Relaxed structures: amorphous Si71B13Al8Y8 oxynitride with 25% N

A learned potential made each cell by melting and quenching, and DFT then relaxed it at 0 K.

A cell of the glass, with its volume free (Al3B5N15O46Si26Y3), relaxed in r2SCAN+rVV10:
98
Lattice="10.8124 0 0 0 10.8124 0 0 0 10.8124" pbc="T T T"
Si 5.561 7.756 0.123
Si 5.224 4.841 0.348
O 3.441 0.459 0.444
Si 1.018 8.775 0.386
Si 4.842 10.488 0.436
O 4.507 8.882 0.552
O 7.836 10.699 0.681
Al 10.582 0.696 0.804
O 6.752 4.964 0.939
Si 7.694 6.276 1.05
O 10.8 7.588 1.012
O 1.241 1.461 1.21
O 6.664 7.495 1.309
O 4.105 4.306 1.351
O 1.737 9.672 1.511
Si 2.385 0.459 1.683
N 5.573 0.152 1.906
Si 7.237 0.21 2.143
N 8.817 6.162 2.336
N 9.932 0.208 2.429
Si 10.176 7.196 2.536
N 7.701 1.668 2.921
Si 4.237 3.973 2.935
B 9.326 9.813 2.904
O 7.905 9.766 3.044
B 6.796 2.801 3.124
N 3.12 0.873 3.206
N 5.346 2.649 3.156
O 9.955 8.639 3.192
Si 4.908 0.903 3.349
O 7.349 4.046 3.259
O 2.74 3.513 3.436
O 0.453 6.407 3.394
Si 9.313 1.343 3.605
O 4.591 5.437 3.562
O 10.04 2.807 3.795
Si 8.009 5.408 3.752
O 6.903 6.541 4.205
Si 2.641 2.141 4.296
N 5.557 0.276 4.745
Si 5.475 5.968 4.813
Si 0.885 6.117 4.936
N 9.319 0.423 5.012
O 9.011 4.984 4.954
O 2.466 6.49 4.95
Si 10.05 3.705 5.159
O 0.631 4.55 5.287
O 1.426 1.873 5.39
Y 7.427 9.866 5.366
O 3.655 2.53 5.642
O 5.932 4.632 5.571
O 0.041 7.055 5.949
N 4.631 7.018 5.974
B 3.179 6.758 6.091
O 8.504 8.188 6.197
O 9.665 2.747 6.431
Si 9.237 1.129 6.527
Y 5.403 1.134 6.708
Si 2.359 2.32 6.729
O 7.667 0.885 6.905
Si 9.682 7.516 6.945
Al 5.744 4.721 7.249
N 6.114 9.306 7.308
N 2.397 6.606 7.35
Si 5.44 7.7 7.439
O 10.272 0.333 7.679
N 3.088 1.093 7.652
O 6.202 3.043 7.701
N 1.728 3.578 7.683
O 4.149 4.624 7.805
N 6.48 6.34 7.923
B 2.484 10.787 7.924
Si 2.672 5.056 7.978
O 9.284 6.246 7.987
O 10.321 8.417 8.212
N 1.778 9.679 8.173
Al 2.587 8.004 8.544
Si 0.096 9.913 8.515
O 4.287 8.011 8.563
Si 7.851 5.943 8.79
B 1.017 3.958 8.897
Si 6.559 9.661 8.895
O 7.83 4.357 9.112
O 8.046 10.332 9.064
Si 6.692 3.212 9.226
O 10.628 4.028 9.432
O 1.895 5.059 9.457
Y 10.751 6.154 9.838
O 6.585 8.307 9.801
O 5.522 10.66 9.757
O 7.185 1.907 9.948
O 5.381 3.744 10.008
O 1.712 7.788 10.106
Si 8.221 0.708 10.157
O 9.662 1.35 10.337
O 0.128 9.911 10.296
O 8.443 6.439 10.357
O 4.837 6.333 10.646

A cell of the glass, with its volume free (Al3B5N15O46Si26Y3), relaxed in r2SCAN+rVV10:
98
Lattice="11.1323 0 0 0 11.1323 0 0 0 11.1323" pbc="T T T"
O 8.421 9.835 0.037
O 10.83 8.405 0.144
O 4.586 10.801 0.198
N 10.405 4.599 0.629
O 4.63 7.03 0.606
O 0.637 1.098 1.086
O 7.965 5.834 1.188
N 1.837 6.94 1.172
Si 3.772 3.841 1.326
Al 0.94 5.302 1.324
O 3.265 9.183 1.314
O 4.002 2.246 1.424
B 4.041 10.311 1.365
Si 3.391 7.589 1.505
Si 0.376 7.786 1.53
O 2.05 3.923 1.615
Si 9.455 5.407 1.832
Al 1.177 2.267 2.235
O 4.761 4.598 2.32
N 10.737 6.427 2.319
O 4.204 10.974 2.521
O 0.197 9.022 2.562
Si 3.873 1.389 2.869
O 3.956 7.266 2.967
O 8.892 4.799 3.212
O 2.339 1.593 3.289
O 11.068 2.874 3.315
Y 6.6 4.935 3.364
O 4.858 1.884 3.984
O 9.018 8.496 3.952
Si 10.614 8.82 4.002
N 6.563 7.103 4.148
O 7.149 2.912 4.259
Si 4.902 7.474 4.255
O 9.076 0.872 4.514
Y 10.513 5.549 4.636
O 0.328 7.645 4.781
O 4.514 8.96 4.78
Si 0.089 2.724 4.918
Si 7.932 7.716 4.945
O 10.905 10.123 4.852
Si 8.385 2.257 5.021
O 1.167 3.919 5.217
Al 5.578 2.651 5.322
O 5.36 4.414 5.33
O 4.144 6.428 5.276
Si 10.222 0.232 5.553
O 0.338 1.301 5.626
N 9.696 3.291 5.589
O 8.937 6.602 5.649
B 4.278 5.17 5.732
O 7.498 8.737 6.198
Si 3.781 9.105 6.214
O 2.318 8.431 6.324
Si 0.914 7.661 6.385
O 3.637 10.688 6.541
N 7.704 2.011 6.624
Si 1.696 4.625 6.64
O 3.305 4.659 6.557
O 4.809 2.005 6.728
N 0.739 5.998 6.702
O 6.226 10.944 6.908
N 9.407 11.093 7.012
Si 4.744 0.512 7.242
Si 8.961 3.065 7.227
Si 7.689 0.402 7.272
N 4.84 8.314 7.269
O 10.96 8.343 7.329
Si 6.531 8.189 7.404
N 8.396 4.504 7.747
B 7.458 5.415 7.654
N 7.077 6.652 7.709
O 1.288 3.519 7.753
Y 9.631 6.795 7.921
N 9.979 2.258 8.386
Si 9.678 0.54 8.658
O 4.451 0.461 8.844
Si 0.205 3.18 8.883
N 7.964 0.171 8.972
Si 4.723 8.229 8.962
N 6.393 8.838 9.11
O 9.117 8.773 9.207
O 10.806 4.689 9.349
O 4.446 6.646 9.287
O 3.567 9.164 9.556
Si 7.701 9.734 9.661
N 10.656 10.988 9.931
O 0.908 2.306 10.013
Si 3.696 10.739 9.977
O 8.852 5.696 10.144
O 2.201 0.087 10.285
B 10.016 4.934 10.458
O 6.469 5.542 10.516
Si 9.92 9.495 10.509
Si 4.871 5.878 10.644
Si 0.816 0.809 10.663
O 3.996 4.538 10.972
B 7.719 5.725 10.969

A cell of the glass, with its volume free (Al3B4N16O47Si28Y3), relaxed in r2SCAN+rVV10:
101
Lattice="10.9454 0 0 0 10.9454 0 0 0 10.9454" pbc="T T T"
Si 3.573 1.791 0.044
B 1.254 6.198 0.349
N 1.004 4.774 0.462
Si 2.77 8.352 0.585
Y 5.388 10.338 0.586
O 6.709 7.868 0.681
Si 10.412 1.901 0.848
O 1.509 9.449 0.757
N 0.651 0.714 0.993
N 2.148 6.867 1.225
O 4.04 8.937 1.325
N 9.773 9.659 1.371
O 8.983 1.373 1.46
O 3.444 2.083 1.613
O 4.605 5.689 1.709
Si 0.445 10.151 1.892
N 6.989 10.631 2.033
O 10.832 2.993 2.09
Si 0.807 4.382 2.146
Si 8.67 10.761 2.123
Si 3.175 6 2.34
Y 6.507 6.268 2.291
N 2.42 4.409 2.78
Si 3.4 2.999 2.943
O 10.773 5.268 3.164
O 4.922 3.469 3.268
Si 6.391 0.118 3.548
O 4.779 0.428 3.539
O 3.242 7.123 3.514
N 0.805 9.835 3.49
N 9.296 0.118 3.68
Y 9.184 2.361 3.659
O 6.958 1.693 3.789
N 7.478 4.287 3.784
O 2.974 1.906 4.086
Si 6.269 3.16 4.059
N 5.872 7.05 4.182
B 3.665 0.721 4.344
B 10.65 5.861 4.455
O 6.912 10.059 4.647
Si 10.297 10.073 4.57
Si 4.31 7.321 4.741
Si 1.687 10.067 5.025
N 9.321 6.11 5.051
O 0.836 6.173 5.143
Al 6.48 8.487 5.18
Si 8.32 4.713 5.251
O 9.817 8.692 5.294
N 3.184 10.761 5.338
O 4.715 8.795 5.504
N 9.313 3.368 5.592
O 1.807 8.567 5.566
O 5.807 2.848 5.67
O 0.346 10.787 5.678
O 3.403 6.546 5.885
Si 1.867 7.054 6.03
Si 9.092 7.479 6.129
B 4.223 10.055 6.293
O 7.582 7.918 6.355
O 7.186 4.881 6.485
O 5.274 0.034 6.576
O 8.027 1.248 6.71
Al 6.323 1.302 6.802
Si 5.961 3.934 6.935
Si 9.125 2.417 6.961
O 4.624 4.702 7.293
O 10.498 1.774 7.529
O 9.645 7.041 7.637
O 1.49 7.105 7.601
O 3.759 9.481 7.568
O 6.076 2.668 8.05
O 8.634 3.349 8.209
O 4.78 7.039 8.374
O 0.983 3.665 8.725
Si 4.439 5.484 8.732
Si 4.292 8.551 8.747
Si 0.269 2.205 8.888
Si 9.06 6.74 9.127
Si 2.021 6.995 9.096
O 7.468 7.153 9.122
O 1.306 1.054 9.281
N 2.841 5.502 9.304
O 5.629 9.139 9.579
O 5.405 4.692 9.737
O 9.271 5.256 9.745
Si 8.905 3.666 9.763
N 2.949 8.282 9.797
Al 6.048 3.089 9.854
Si 1.891 4.24 9.948
O 10.888 10.034 9.879
O 0.807 6.801 10.139
Si 7.027 8.328 10.132
O 8.055 9.662 10.169
N 10.165 2.557 10.253
O 2.917 3.034 10.256
O 9.6 7.733 10.301
Si 1.294 10.905 10.504
O 5.169 1.715 10.605
O 7.584 3.334 10.613
Si 9.63 9.311 10.625
O 3.049 0.257 10.713

A cell of the glass, with its volume free (Al3B5N15O46Si26Y3), relaxed in r2SCAN+rVV10:
98
Lattice="10.7039 0 0 0 10.7039 0 0 0 10.7039" pbc="T T T"
Al 2.799 8.034 0.222
Si 7.128 9.545 0.411
Si 4.115 0.01 0.479
O 1.932 2.73 0.457
O 0.101 0.991 0.595
B 7.647 2.882 0.581
O 8.657 6.842 0.717
N 5.832 10.612 0.832
O 6.336 2.7 0.865
Si 9.238 0.643 1.026
O 2.09 6.704 1.123
N 2.949 9.664 1.055
O 8.592 2.115 1.238
N 4.022 1.523 1.449
Si 5.706 1.434 1.672
Si 2.866 2.72 1.81
O 7.298 8.747 1.85
O 3.191 4.322 2.011
Si 2.133 5.556 2.175
Si 8.114 7.387 2.172
Y 1.535 10.682 2.397
O 9.505 10.539 2.484
O 0.751 4.798 2.584
O 7.276 6.133 2.793
O 1.948 2.07 3.023
O 6.224 1.51 3.179
O 4.776 6.449 3.24
N 9 8.041 3.518
O 2.455 6.516 3.61
Si 8.768 9.761 3.794
Si 6.226 6.198 4.008
B 3.736 6.729 3.997
Si 0.152 4.548 4.077
O 4.146 2.989 4.248
O 9.656 5.593 4.164
O 8.57 1.495 4.371
O 1.627 9.854 4.368
Si 7.013 1.162 4.539
N 7.178 10.087 4.454
O 10.518 3.09 4.58
Si 9.549 7.06 4.796
O 6.055 4.838 4.877
N 6.35 7.573 5.006
B 6.342 9.073 4.993
O 1.378 4.936 5.14
O 9.782 9.958 5.074
Y 2.224 2.751 5.214
O 0.388 7.687 5.179
Si 5.243 3.458 5.3
O 3.721 7.089 5.39
Si 0.565 9.408 5.482
Al 1.84 6.592 5.558
Al 9.652 1.9 5.683
N 6.34 2.208 5.777
O 5.244 9.394 5.856
O 8.825 6.775 6.199
Si 5.094 7.778 6.189
O 0.613 1.582 6.282
O 4.161 3.912 6.531
O 2.963 1.093 7.04
N 0.73 9.79 7.101
N 8.671 1.467 7.217
O 1.851 6.952 7.213
Si 1.356 0.592 7.343
Si 7.181 2.241 7.337
O 10.041 4.968 7.513
O 7.908 8.703 7.46
O 1.777 3.916 7.604
Si 9.239 6.418 7.735
O 7.212 3.842 7.814
N 5.398 7.453 7.824
Si 3.38 4.128 7.941
Y 9.214 10.159 8.236
O 10.236 7.6 8.282
O 6.079 1.669 8.439
Si 6.641 8.527 8.414
Si 0.486 4.431 8.529
O 3.617 5.565 8.542
Si 1.11 7.207 8.615
O 6.268 10.085 8.637
Si 3.194 1.406 8.691
B 5.549 0.493 8.865
O 3.712 2.92 8.939
N 1.516 1.114 8.993
N 8.193 6.141 9.035
Si 7.287 4.693 9.197
Si 4.81 6.458 9.168
O 0.966 5.722 9.362
N 4.225 0.362 9.468
O 10.69 3.224 9.502
O 1.73 8.279 9.58
O 5.849 5.295 9.655
N 7.089 8.151 10.027
Si 0.83 2.04 10.234
B 8.008 7.063 10.2
O 4.32 7.409 10.33
O 7.997 3.804 10.356
N 8.521 10.388 10.581

A cell of the glass, with its volume free (Al3B5N15O46Si26Y3), relaxed in r2SCAN+rVV10:
98
Lattice="10.6778 0 0 0 10.6778 0 0 0 10.6778" pbc="T T T"
Y 4.295 1.293 0.015
O 0.344 6.852 0.141
O 3.682 9.771 0.112
N 8.338 7.351 0.219
Al 3.81 4.236 0.316
Si 5.088 8.991 0.385
O 8.589 0.852 0.626
O 5.206 3.056 0.744
B 10.09 3.7 0.721
Y 1.614 9.082 0.7
O 6.052 10.341 0.694
N 0.817 0.908 0.77
N 9.258 4.762 0.848
O 2.75 2.732 1.018
O 9.999 9.387 1.005
O 2.744 7.137 1.082
Si 9.936 0.326 1.405
Si 8.888 8.224 1.559
O 4.372 5.207 1.698
N 5.292 7.922 1.675
O 0.131 3.201 1.84
Si 1.449 2.268 1.865
Si 4.062 6.739 2.024
O 4.482 1.249 2.357
Al 5.313 2.836 2.453
O 9.837 7.303 2.489
N 7.771 9.103 2.55
O 2.103 9.186 2.754
O 6.929 2.423 2.993
Si 6.155 8.625 3.005
N 9.777 0.384 3.081
B 4.56 0.457 3.43
N 1.665 1.988 3.566
N 5.149 9.856 3.611
N 3.753 7.045 3.662
Si 8.671 9.947 3.818
Si 2.518 8.21 3.96
O 4.244 3.288 4.138
Si 10.227 7.273 4.055
Al 0.026 1.44 4.258
O 6.258 7.688 4.339
Si 7.561 2.008 4.403
O 1.921 4.491 4.45
N 1.219 7.304 4.529
Si 2.577 3.012 4.602
O 5.715 5.3 4.612
O 10.143 5.703 4.611
O 4.065 0.828 4.726
N 9.461 8.692 4.694
N 7.639 0.298 4.81
O 9.131 2.514 4.805
Si 4.984 6.756 4.864
Si 1.043 5.667 5.158
Si 4.47 9.968 5.19
Si 5.36 3.899 5.272
O 3.08 9.112 5.298
O 6.569 2.828 5.428
N 10.609 1.226 6.115
B 9.582 2.202 6.195
O 2.565 2.682 6.222
O 4.335 7.02 6.285
Si 9.617 8.673 6.414
O 5.554 9.886 6.384
Si 7.124 10.397 6.359
O 4.741 4.163 6.719
O 1.398 5.741 6.711
O 9.489 7.097 6.738
O 8.205 9.352 6.89
O 7.97 4.956 7.008
Y 2.316 7.603 7.141
N 0.388 9.201 7.054
O 9.004 2.829 7.229
Si 0.608 0.141 7.298
O 2.282 0.381 7.377
O 7.181 0.913 7.417
B 7.911 3.672 7.442
Si 2.772 1.909 7.635
Si 8.646 6.215 7.753
O 4.322 2.089 8.209
N 6.791 3.171 8.19
Si 5.131 3.629 8.195
O 7.453 7.147 8.336
B 6.868 1.759 8.392
O 0.042 0.63 8.798
O 9.568 5.77 8.979
O 2.007 2.247 9.075
O 2.261 7.557 9.329
O 4.528 4.462 9.37
O 6.546 1.252 9.643
O 7.893 9.601 9.623
Si 7.36 8.033 9.656
Si 0.606 1.748 9.83
O 5.736 8.251 9.786
O 10.341 2.982 10.172
O 2.253 4.924 10.447
Si 1.891 6.439 10.441
Si 7.376 0.151 10.514
Si 9.519 6.044 10.597

A cell of the glass, with its volume free (Al3B5N17O47Si28Y3), relaxed in r2SCAN+rVV10:
103
Lattice="11.1643 0 0 0 11.1643 0 0 0 11.1643" pbc="T T T"
O 3.899 9.656 0.5
O 6.901 0.37 0.686
O 3.16 3.629 0.793
O 10.698 1.745 1.175
Si 4.692 4.016 1.217
N 11.009 7.248 1.194
N 7.348 5.8 1.27
O 9.286 3.815 1.381
N 2.52 7.304 1.465
N 5.735 2.761 1.671
Si 5.964 1.066 1.807
B 1.18 7.223 1.848
B 4.075 10.155 1.766
O 5.123 7.398 1.854
O 4.562 0.25 1.954
Si 8.41 4.876 2.241
Si 10.298 2.898 2.265
Si 6.17 6.271 2.441
Si 3.646 7.724 2.641
O 0.406 3.784 2.66
N 5.155 4.881 2.684
Si 10.332 7.191 2.829
O 3.798 9.34 2.867
B 6.069 3.563 2.999
O 9.47 5.815 3.04
O 6.782 0.815 3.199
O 7.434 4.014 3.206
O 0.807 7.142 3.285
O 2.833 4.164 3.392
O 9.604 2.328 3.569
O 6.912 6.763 3.743
N 9.674 8.432 3.675
Si 1.395 3.853 3.943
O 3.587 6.882 4.056
O 5.538 2.874 4.179
Al 4.044 5.01 4.312
O 9.405 11.117 4.281
Si 6.231 1.443 4.601
Si 9.178 9.589 4.609
O 1.25 2.447 4.759
Si 9.199 1.461 4.873
O 1.007 5.018 5.069
O 5.2 0.37 5.227
Al 7.169 5.94 5.264
Y 1.997 7.587 5.416
N 7.655 1.788 5.521
O 5.474 5.42 5.495
O 8.035 4.536 5.785
N 3.071 9.575 5.775
O 10.25 1.734 6.067
N 3.34 4.416 6.093
O 8.515 9.52 6.051
Si 0.678 2.045 6.227
Si 4.603 10.355 6.183
O 7.558 7.14 6.402
Si 7.509 3.212 6.492
O 1.349 0.636 6.645
Si 1.735 4.743 6.562
Si 4.871 4.519 6.746
O 5.924 3.28 6.943
Si 7.415 8.625 6.889
N 5.895 9.459 6.878
Si 2.328 10.551 6.998
N 0.886 3.386 7.305
N 1.596 6.306 7.294
O 3.827 0.053 7.446
O 8.403 3.078 7.86
O 4.942 5.274 8.21
N 1.875 9.692 8.361
O 10.575 9.674 8.55
N 7.534 8.672 8.625
Si 5.974 9.469 8.632
B 0.698 9.105 8.805
Al 0.214 3.737 8.933
Si 1.364 6.452 8.963
O 4.658 8.678 9.194
Si 8.262 3.172 9.438
O 3.357 3.495 9.395
N 5.891 10.952 9.399
Si 4.092 4.933 9.523
O 0.362 5.31 9.517
B 7.877 7.7 9.626
N 0.687 7.88 9.648
O 2.909 6.095 9.708
Y 3.607 10.707 9.696
O 8.599 0 9.821
O 9.914 2.899 9.842
Si 10.026 10.465 9.845
O 11.109 0.527 10.039
O 7.839 4.626 9.976
O 7.247 2.131 10.059
Si 7.101 0.503 10.243
O 6.744 7.019 10.159
O 9.1 7.353 10.166
O 1.051 2.875 10.386
Si 2.706 2.734 10.692
O 2.97 1.211 10.808
Si 10.927 1.904 10.781
Si 6.832 5.541 10.847
Si 10.542 7.877 10.824
N 5.136 5.04 10.931
Y 4.14 7.578 10.935
O 10.203 9.467 11.105
